Relaxed surfaces of Ba5Pd4Cu4 (R-3m)

Miller indices refer to the conventional cell with roughly a = 4.4 Å, c = 64.6 Å. A slab's termination, or an adsorbate's site, needn't be the most stable one. Unless it was free, the lattice is the bulk crystal's, which may come from another functional.

A (0001) slab (5 Ba, 4 Cu and 4 Pd atoms), relaxed in r2SCAN+rVV10:
13
Lattice="4.4118 0 0 -2.2059 3.8207 0 0 0 33.0989" pbc="T T F"
Ba 0 0 7.929
Pd 2.206 1.274 9.843
Cu 0 2.547 9.901
Ba 0 0 12.173
Cu 2.206 1.274 14.345
Pd 0 2.547 14.344
Ba 0 0 16.549
Pd 2.206 1.274 18.755
Cu 0 2.547 18.754
Ba 0 0 20.926
Cu 2.206 1.274 23.198
Pd 0 2.547 23.256
Ba 0 0 25.169
